Relaxed structures from a DFT study of Ca on In's site at the intrinsic stacking fault on (111) in InSb (F-43m)

They can include metastable forms, forms that only their symmetry keeps from distorting, and reference structures, such as a clean host or a free molecule. Many lattices were held, and may come from another functional. Learned potentials proposed many of the starting structures, and made any amorphous part.

A periodic cell with the fault and a point defect at one site (1 Ca, 59 In and 60 Sb atoms, charge -1), relaxed in r2SCAN:
120
Lattice="13.928 -8.0413 0 0 16.0826 0 0 0 18.9736" pbc="T T T"
In 4.642 0.006 0.007
In 9.304 -0.011 0.026
In 2.326 4.018 0.007
In 6.958 4.018 0.007
In 13.908 8.03 0.025
In 4.642 8.064 0.026
Sb 11.601 -4.015 2.815
Sb 4.642 0.01 2.848
Sb 13.921 0.001 2.815
Sb 2.329 4.016 2.848
Sb 6.955 4.016 2.848
Sb 11.61 4.026 2.815
Sb 9.291 8.043 2.815
Sb 2.323 12.055 2.815
Sb 6.961 12.056 2.816
Sb 9.293 -0.004 2.859
Sb 13.92 8.037 2.858
Sb 4.642 8.05 2.859
In 9.285 -5.361 3.765
In 13.918 -5.35 3.769
In 6.96 -1.353 3.77
In 11.615 -1.345 3.791
In 4.642 2.681 3.846
In 9.294 2.691 3.77
In 2.308 6.704 3.769
In 6.978 6.704 3.769
In 11.598 6.697 3.791
In 0 10.722 3.765
In 4.642 10.732 3.791
In 2.325 14.729 3.769
Sb 9.284 -5.361 6.606
Sb 13.91 -5.348 6.602
Sb 6.96 -1.362 6.603
Sb 11.611 -1.343 6.631
Sb 9.301 2.694 6.603
Sb 2.301 6.709 6.603
Sb 6.984 6.709 6.603
Sb 11.602 6.699 6.63
Sb -0.001 10.721 6.606
Sb 4.642 10.727 6.631
Sb 2.323 14.721 6.602
Sb 4.642 2.68 6.688
In 11.602 -6.697 7.568
In 4.642 -2.679 7.596
In 9.285 -2.685 7.568
In 2.27 1.311 7.559
In 7.015 1.311 7.562
In 11.609 1.344 7.568
In 0.001 5.36 7.596
In 4.642 5.42 7.56
In 9.285 5.361 7.596
In 2.317 9.384 7.568
In 6.968 9.383 7.569
In 0 13.397 7.568
Sb 4.642 -2.652 10.447
Sb 9.324 -2.715 10.42
Sb 2.173 1.254 10.366
Sb 7.104 1.259 10.369
Sb 11.655 1.323 10.421
Sb 0.025 5.346 10.447
Sb 9.26 5.346 10.447
Sb 13.887 5.326 10.42
Sb 4.642 5.53 10.366
Sb 2.308 9.434 10.421
Sb 6.973 9.433 10.421
Sb 11.554 9.365 10.42
Ca 4.636 2.682 11.344
In 9.283 -5.361 11.393
In 13.879 -5.404 11.356
In 7.023 -1.358 11.357
In 11.626 -1.352 11.367
In 9.329 2.637 11.357
In 13.925 2.681 11.393
In 11.585 6.69 11.368
In 2.334 6.763 11.356
In 6.95 6.762 11.357
In 4.64 10.744 11.367
In 2.26 14.722 11.357
Sb 9.285 -5.36 14.244
Sb 2.317 -1.323 14.222
Sb 6.967 -1.324 14.222
Sb 11.609 -1.341 14.226
Sb 0.013 2.669 14.222
Sb 9.273 2.67 14.222
Sb 2.337 6.696 14.222
Sb 6.948 6.696 14.222
Sb 11.605 6.701 14.226
Sb 0 10.721 14.244
Sb 4.643 10.725 14.226
Sb 4.644 2.68 14.365
In 11.619 -6.698 15.169
In 4.642 -2.67 15.156
In 9.278 -2.67 15.17
In 2.333 1.347 15.233
In 6.955 1.346 15.234
In 11.595 1.343 15.17
In 4.642 5.349 15.233
In 0.009 5.356 15.156
In 9.277 5.357 15.156
In 2.327 9.371 15.169
In 6.96 9.37 15.17
In 0.008 13.411 15.169
Sb 4.642 -2.67 18.007
Sb 9.287 -2.677 18.015
Sb 11.605 1.337 18.015
Sb 0.008 5.355 18.007
Sb 9.275 5.355 18.007
Sb 13.925 5.364 18.015
Sb 2.324 9.382 18.015
Sb 6.96 9.383 18.015
Sb 11.607 9.378 18.015
Sb 2.296 1.326 18.069
Sb 6.988 1.326 18.069
Sb 4.642 5.389 18.069
In 6.961 -4.018 18.949
In 11.609 -4.02 18.949
In 11.603 4.022 18.949
In 0.001 8.038 18.949
In 9.284 8.038 18.949
In 2.323 12.064 18.949

A periodic cell with the fault and a point defect at one site (1 Ca, 59 In and 60 Sb atoms, charge -1), relaxed in r2SCAN:
120
Lattice="13.928 -8.0413 0 0 16.0826 0 0 0 18.9736" pbc="T T T"
In 6.965 -4.021 0.004
In 0.005 0.004 0.012
In 4.638 0.003 0.013
In 9.287 0.001 0.004
In 2.321 4.016 0.013
In 11.606 4.02 0.005
In -0.001 8.043 0.004
In 4.643 8.043 0.005
In 9.284 8.042 0.004
Sb 6.956 -4.015 2.841
Sb 11.573 -4.001 2.782
Sb 0.012 0.007 2.846
Sb 4.63 0.007 2.847
Sb 9.276 0.003 2.841
Sb 2.321 4.006 2.846
Sb 6.996 4.04 2.783
Sb 11.613 4.028 2.841
Sb 0.001 8.033 2.841
Sb 4.64 8.032 2.841
Sb 9.294 8.045 2.841
Sb 2.321 12.023 2.783
In 9.28 -5.354 3.777
In 13.874 -5.33 3.761
In 6.95 -1.331 3.796
In 11.598 -1.339 3.777
In 4.695 2.711 3.763
In 9.29 2.688 3.776
In 2.321 6.685 3.796
In 6.972 6.703 3.777
In 11.621 6.71 3.796
In 0.003 10.714 3.777
In 4.639 10.714 3.777
In 2.321 14.681 3.763
Sb 13.797 -5.285 6.561
Sb 6.941 -1.327 6.639
Sb 11.568 -1.311 6.618
Sb 13.922 2.634 6.618
Sb 9.326 2.701 6.617
Sb 4.768 2.752 6.563
Sb 2.321 6.674 6.64
Sb 7.001 6.728 6.618
Sb 11.629 6.714 6.64
Sb 4.646 10.675 6.618
Sb 9.241 10.741 6.618
Sb 2.322 14.595 6.562
In 11.566 -6.659 7.547
In 13.871 -2.667 7.547
In 7.002 1.382 7.547
In 4.698 5.372 7.546
In 0.017 13.347 7.546
In 4.626 13.347 7.547
In 9.264 -2.668 7.567
Ca 2.317 1.34 7.58
In 11.605 1.341 7.574
In 9.306 5.374 7.568
In 2.321 9.357 7.568
In 6.963 9.381 7.574
Sb 11.62 -6.689 10.414
Sb 9.285 -2.681 10.426
Sb 13.923 -2.699 10.414
Sb 11.606 1.34 10.427
Sb 6.95 1.353 10.414
Sb 4.646 5.343 10.414
Sb 9.283 5.361 10.426
Sb 2.319 9.381 10.426
Sb 6.963 9.382 10.427
Sb 0.017 13.408 10.414
Sb 4.624 13.407 10.414
Sb 2.321 1.339 10.583
In 6.953 -1.335 11.348
In 2.32 6.689 11.348
In 11.614 6.706 11.348
In 2.32 -1.334 11.441
In 11.615 -1.345 11.369
In 0.006 2.676 11.441
In 4.635 2.676 11.44
In 9.275 2.672 11.369
In 13.924 2.692 11.37
In 6.951 6.697 11.37
In 4.642 10.732 11.369
In 9.294 10.714 11.369
Sb 9.282 -5.359 14.228
Sb 6.954 -1.334 14.209
Sb 11.605 -1.337 14.228
Sb 9.287 2.682 14.229
Sb 2.321 6.69 14.21
Sb 6.966 6.703 14.229
Sb 11.617 6.708 14.21
Sb 0 10.719 14.229
Sb 4.644 10.72 14.229
Sb 13.906 -5.348 14.285
Sb 4.666 2.694 14.285
Sb 2.321 14.718 14.286
In 4.656 -2.689 15.196
In 9.273 -2.671 15.157
In 2.323 1.342 15.171
In 6.979 1.333 15.196
In 11.606 1.342 15.178
In -0.001 5.378 15.196
In 4.643 5.378 15.196
In 9.299 5.37 15.158
In 13.915 5.352 15.196
In 2.322 9.367 15.157
In 6.964 9.382 15.178
In 11.592 9.375 15.196
Sb 4.649 -2.68 18.033
Sb 9.267 -2.669 17.998
Sb 2.322 1.341 18.021
Sb 6.967 1.335 18.033
Sb 11.606 1.341 18.024
Sb 0.003 5.367 18.032
Sb 4.639 5.367 18.033
Sb 9.303 5.372 17.999
Sb 13.921 5.362 18.033
Sb 2.321 9.361 17.999
Sb 6.964 9.382 18.024
Sb 11.604 9.376 18.032
In 11.586 -4.008 18.929
In 6.984 4.033 18.929
In 2.321 12.039 18.929

A periodic cell with the fault and a point defect at one site (1 Ca, 59 In and 60 Sb atoms, charge -1), relaxed in r2SCAN:
120
Lattice="13.928 -8.0413 0 0 16.0826 0 0 0 18.9736" pbc="T T T"
In 0.018 0.011 0.044
In 4.626 0.01 0.044
In 2.321 4.001 0.044
Sb 6.965 -4.021 2.825
Sb 11.612 -4.025 2.827
Sb 9.286 -0.001 2.825
Sb 6.955 4.017 2.827
Sb 11.603 4.02 2.825
Sb -0.001 8.044 2.825
Sb 4.641 8.044 2.825
Sb 9.282 8.04 2.825
Sb 2.32 12.07 2.827
Sb 4.663 -0.012 2.877
Sb 2.32 4.046 2.877
Sb 13.905 8.029 2.878
In 9.286 -5.36 3.766
In 6.984 -1.351 3.796
In 2.32 -1.335 3.796
In 11.607 -1.342 3.766
In 0.003 2.679 3.796
In 4.636 2.678 3.796
In 9.282 2.681 3.766
In 2.321 6.726 3.796
In 6.962 6.7 3.766
In 11.585 6.69 3.796
In 0 10.724 3.767
In 4.64 10.724 3.767
Sb 9.28 -5.358 6.61
Sb 2.319 -1.332 6.641
Sb 6.977 -1.349 6.628
Sb 11.602 -1.338 6.61
Sb 0.005 2.677 6.641
Sb 4.635 2.677 6.641
Sb 9.286 2.683 6.61
Sb 2.32 6.719 6.628
Sb 6.966 6.703 6.61
Sb 11.59 6.693 6.628
Sb -0.001 10.718 6.61
Sb 4.641 10.718 6.61
In 9.294 -2.685 7.585
In 13.925 -2.67 7.56
In 2.321 1.341 7.64
In 6.972 1.337 7.56
In 11.605 1.341 7.566
In 4.643 5.371 7.56
In 9.275 5.356 7.585
In 13.919 5.354 7.56
In 2.321 9.393 7.585
In 6.963 9.382 7.566
In 11.595 9.379 7.56
In 4.649 13.396 7.56
Sb 4.661 -2.689 10.405
Sb 9.289 -2.684 10.435
Sb 6.979 1.327 10.405
Sb 11.606 1.34 10.418
Sb 0.001 5.383 10.405
Sb 4.638 5.382 10.405
Sb 9.276 5.357 10.435
Sb 13.906 5.353 10.405
Sb 2.319 9.389 10.435
Sb 6.963 9.382 10.418
Sb 11.588 9.367 10.405
Sb 2.32 1.34 10.494
In 13.874 -5.331 11.365
In 6.966 -1.343 11.391
In 11.608 -1.336 11.381
In 4.691 2.71 11.368
In 9.285 2.673 11.381
In 13.92 2.683 11.381
In 2.319 6.706 11.391
In 6.957 6.706 11.381
In 11.599 6.697 11.391
In 4.646 10.723 11.381
In 9.283 10.715 11.381
In 2.319 14.682 11.367
Sb 13.77 -5.27 14.171
Sb 6.943 -1.329 14.244
Sb 11.568 -1.305 14.232
Sb 13.916 2.632 14.232
Sb 9.33 2.697 14.232
Sb 4.793 2.767 14.174
Sb 2.32 6.677 14.244
Sb 7 6.735 14.232
Sb 11.627 6.713 14.244
Sb 4.651 10.673 14.232
Sb 9.236 10.737 14.233
Sb 2.321 14.568 14.173
Ca 2.316 1.343 15.108
In 11.559 -6.666 15.159
In 9.266 -2.669 15.171
In 13.872 -2.656 15.159
In 11.604 1.343 15.193
In 7.009 1.375 15.16
In 4.696 5.382 15.159
In 9.304 5.373 15.171
In 2.32 9.359 15.171
In 6.962 9.382 15.192
In 0.008 13.345 15.159
In 4.634 13.345 15.16
Sb 11.62 -6.708 18.014
Sb 4.64 -2.665 18.014
Sb 9.285 -2.681 18.018
Sb 6.949 1.334 18.014
Sb 11.606 1.34 18.032
Sb 0.011 5.351 18.014
Sb 4.629 5.353 18.014
Sb 9.282 5.36 18.019
Sb 2.32 9.383 18.018
Sb 6.963 9.382 18.032
Sb 0 13.418 18.014
Sb 2.321 1.34 18.132
In 6.953 -4.012 18.956
In 11.613 -4.025 18.954
In 9.273 0.004 18.956
In 6.954 4.016 18.954
In 11.615 4.029 18.955
In 0.002 8.028 18.956
In 4.64 8.03 18.955
In 9.297 8.045 18.955
In 2.32 12.071 18.954

A periodic cell with the fault and a point defect at one site (1 Ca, 59 In and 60 Sb atoms, charge -1), relaxed in r2SCAN:
120
Lattice="13.928 -8.0413 0 0 16.0826 0 0 0 18.9736" pbc="T T T"
In 0.014 0.009 0.005
In 9.272 0.008 0.005
In 4.642 8.026 0.005
Sb 11.564 -4.003 2.833
Sb 4.643 -0.145 2.773
Sb 0.021 0.012 2.845
Sb 9.264 0.012 2.845
Sb 13.891 0.028 2.833
Sb 11.647 4.04 2.833
Sb 2.191 4.095 2.771
Sb 7.09 4.092 2.773
Sb 4.643 8.016 2.845
Sb 9.321 8.068 2.833
Sb 2.316 12.017 2.833
Sb 6.967 12.017 2.833
In 9.284 -5.361 3.781
In 13.89 -5.324 3.753
In 6.95 -1.391 3.753
In 11.584 -1.327 3.775
Ca 4.64 2.683 3.778
In 9.323 2.718 3.754
In 2.27 6.715 3.752
In 7.015 6.713 3.753
In 11.629 6.715 3.776
In -0.001 10.723 3.781
In 4.642 10.695 3.776
In 2.336 14.692 3.753
Sb 9.285 -5.361 6.622
Sb 2.326 -1.324 6.61
Sb 6.959 -1.326 6.61
Sb 11.605 -1.339 6.622
Sb 0.016 2.676 6.61
Sb 9.27 2.677 6.611
Sb 2.332 6.689 6.61
Sb 6.953 6.689 6.61
Sb 11.609 6.703 6.623
Sb 0.001 10.722 6.622
Sb 4.643 10.72 6.623
Sb 4.644 2.68 6.78
In 11.619 -6.69 7.556
In 4.642 -2.673 7.56
In 9.272 -2.674 7.556
In 2.33 1.345 7.633
In 6.958 1.344 7.632
In 11.595 1.351 7.556
In 0.006 5.357 7.56
In 4.643 5.352 7.632
In 9.28 5.358 7.56
In 2.32 9.366 7.556
In 6.967 9.366 7.557
In 0.016 13.408 7.556
Sb 11.605 -6.697 10.415
Sb 4.642 -2.681 10.422
Sb 9.281 -2.684 10.414
Sb 11.608 1.345 10.415
Sb -0.001 5.361 10.422
Sb 9.285 5.361 10.422
Sb 2.316 9.38 10.415
Sb 6.968 9.381 10.415
Sb 0.003 13.399 10.415
Sb 2.298 1.327 10.475
Sb 6.986 1.327 10.475
Sb 4.643 5.387 10.475
In 9.285 -5.362 11.374
In 13.911 -5.355 11.397
In 6.966 -1.356 11.396
In 11.599 -1.338 11.358
In 4.641 2.68 11.366
In 9.301 2.685 11.396
In 2.308 6.711 11.396
In 6.976 6.712 11.396
In 11.611 6.704 11.359
In -0.001 10.722 11.374
In 4.641 10.714 11.359
In 2.318 14.725 11.397
Sb 9.285 -5.36 14.231
Sb 2.326 -1.344 14.244
Sb 6.96 -1.344 14.244
Sb 11.584 -1.326 14.21
Sb -0.001 2.687 14.244
Sb 4.644 2.681 14.228
Sb 9.286 2.687 14.244
Sb 2.315 6.7 14.244
Sb 6.97 6.699 14.244
Sb 11.63 6.715 14.211
Sb 0 10.722 14.231
Sb 4.643 10.696 14.211
In 11.608 -6.695 15.186
In 9.282 -2.681 15.186
In 13.899 -2.663 15.155
In 2.326 1.343 15.192
In 6.961 1.342 15.193
In 11.605 1.346 15.185
In 4.643 5.357 15.193
In 9.315 5.378 15.156
In 2.319 9.379 15.186
In 6.968 9.378 15.186
In 0.005 13.401 15.186
In 4.643 13.37 15.156
Sb 11.615 -6.697 18.026
Sb 9.277 -2.676 18.027
Sb 13.89 -2.659 17.98
Sb 2.334 1.347 18.03
Sb 6.952 1.347 18.031
Sb 11.598 1.345 18.026
Sb 4.643 5.347 18.031
Sb 9.322 5.383 17.981
Sb 2.321 9.373 18.027
Sb 6.963 9.372 18.026
Sb 0.007 13.408 18.026
Sb 4.642 13.359 17.981
In 4.643 -0.061 18.949
In 2.268 4.051 18.947
In 7.018 4.051 18.948
In 11.599 -4.015 18.969
In 13.919 0.004 18.969
In 11.614 4.027 18.969
In 9.294 8.045 18.969
In 2.322 12.053 18.969
In 6.963 12.052 18.969

A periodic cell with the fault and a point defect at one site (1 Ca, 59 In and 60 Sb atoms, charge -1), relaxed in r2SCAN:
120
Lattice="13.928 -8.0413 0 0 16.0826 0 0 0 18.9736" pbc="T T T"
In 9.283 0.001 0.001
In 4.64 8.041 0
Sb 6.965 -4.021 2.83
Sb 11.618 -4.031 2.821
Sb 4.628 -0.005 2.821
Sb 9.285 0 2.841
Sb 2.309 4.011 2.821
Sb 6.962 4.02 2.83
Sb 11.609 4.036 2.821
Sb 0 8.043 2.83
Sb 4.642 8.041 2.841
Sb 9.3 8.036 2.821
Sb 2.318 12.077 2.821
Sb 0.001 0 3.002
In 9.293 -5.365 3.765
In 11.61 -1.355 3.763
In 2.317 -1.337 3.839
In 6.95 -1.335 3.763
In 0 2.674 3.839
In 4.634 2.676 3.765
In 9.296 2.691 3.763
In 2.318 6.687 3.763
In 6.978 6.706 3.763
In 11.613 6.705 3.839
In -0.001 10.731 3.765
In 4.631 10.732 3.763
Sb 9.287 -5.362 6.614
Sb 6.962 -1.345 6.61
Sb 11.61 -1.339 6.61
Sb 4.639 2.679 6.614
Sb 9.28 2.684 6.61
Sb 13.927 2.683 6.615
Sb 2.315 6.703 6.61
Sb 6.964 6.696 6.61
Sb 4.645 10.725 6.61
Sb 2.346 -1.356 6.672
Sb -0.001 2.711 6.672
Sb 11.579 6.686 6.672
In 11.606 -6.701 7.582
In 4.663 -2.692 7.603
In 9.288 -2.676 7.555
In 2.32 1.34 7.582
In 6.965 1.335 7.555
In 11.6 1.341 7.555
In 9.263 5.349 7.603
In -0.001 5.385 7.603
In 4.638 5.365 7.555
In 2.326 9.383 7.555
In 6.961 9.376 7.555
In -0.001 13.402 7.582
Sb 11.601 -6.699 10.437
Sb 4.649 -2.685 10.449
Sb 9.283 -2.67 10.409
Sb 13.927 -2.672 10.449
Sb 2.323 1.342 10.436
Sb 6.972 1.336 10.409
Sb 11.596 1.334 10.409
Sb 4.642 5.371 10.409
Sb 9.276 5.356 10.449
Sb 13.926 5.356 10.436
Sb 2.328 9.375 10.409
Sb 6.952 9.377 10.408
In 4.658 2.69 11.348
In 13.926 2.659 11.348
In 9.264 10.732 11.348
In 13.926 -5.358 11.395
In 6.967 -1.336 11.387
In 11.599 -1.339 11.387
In 9.284 2.674 11.387
In 2.325 6.703 11.387
In 6.957 6.705 11.387
In 11.602 6.699 11.395
In 4.639 10.715 11.387
In 2.322 14.74 11.395
Sb 9.248 -5.339 14.187
Sb 11.603 -1.35 14.238
Sb 2.307 -1.332 14.244
Sb 6.956 -1.332 14.238
Sb 0 2.665 14.244
Sb 4.678 2.702 14.187
Sb 9.295 2.684 14.238
Sb 2.323 6.691 14.238
Sb 6.971 6.709 14.238
Sb 11.619 6.709 14.244
Sb -0.001 10.68 14.188
Sb 4.632 10.725 14.238
In 11.552 -6.669 15.162
In 4.628 -2.672 15.187
In 9.274 -2.677 15.182
In 6.972 1.349 15.181
In 11.609 1.33 15.182
In 2.375 1.372 15.165
In -0.001 5.345 15.187
In 4.653 5.364 15.181
In 9.299 5.37 15.187
In 2.318 9.371 15.181
In 6.956 9.39 15.182
In 0 13.34 15.164
Sb 11.474 -6.625 17.962
Sb 4.622 -2.669 18.03
Sb 9.248 -2.652 18.022
Sb 11.599 1.295 18.022
Sb 2.446 1.412 17.965
Sb 7.003 1.359 18.022
Sb 0 5.338 18.03
Sb 4.677 5.388 18.022
Sb 9.305 5.372 18.03
Sb 2.325 9.337 18.022
Sb 6.92 9.399 18.022
Sb 0 13.254 17.964
In 11.556 -4.004 18.941
In 4.679 0.035 18.941
In 2.37 4.034 18.94
In 11.619 3.97 18.94
In 9.246 8.077 18.94
In 2.31 12.012 18.941
In 6.942 -4.009 18.961
In 13.926 -0.025 18.961
In 6.985 4.034 18.962
Ca 13.921 8.042 18.969
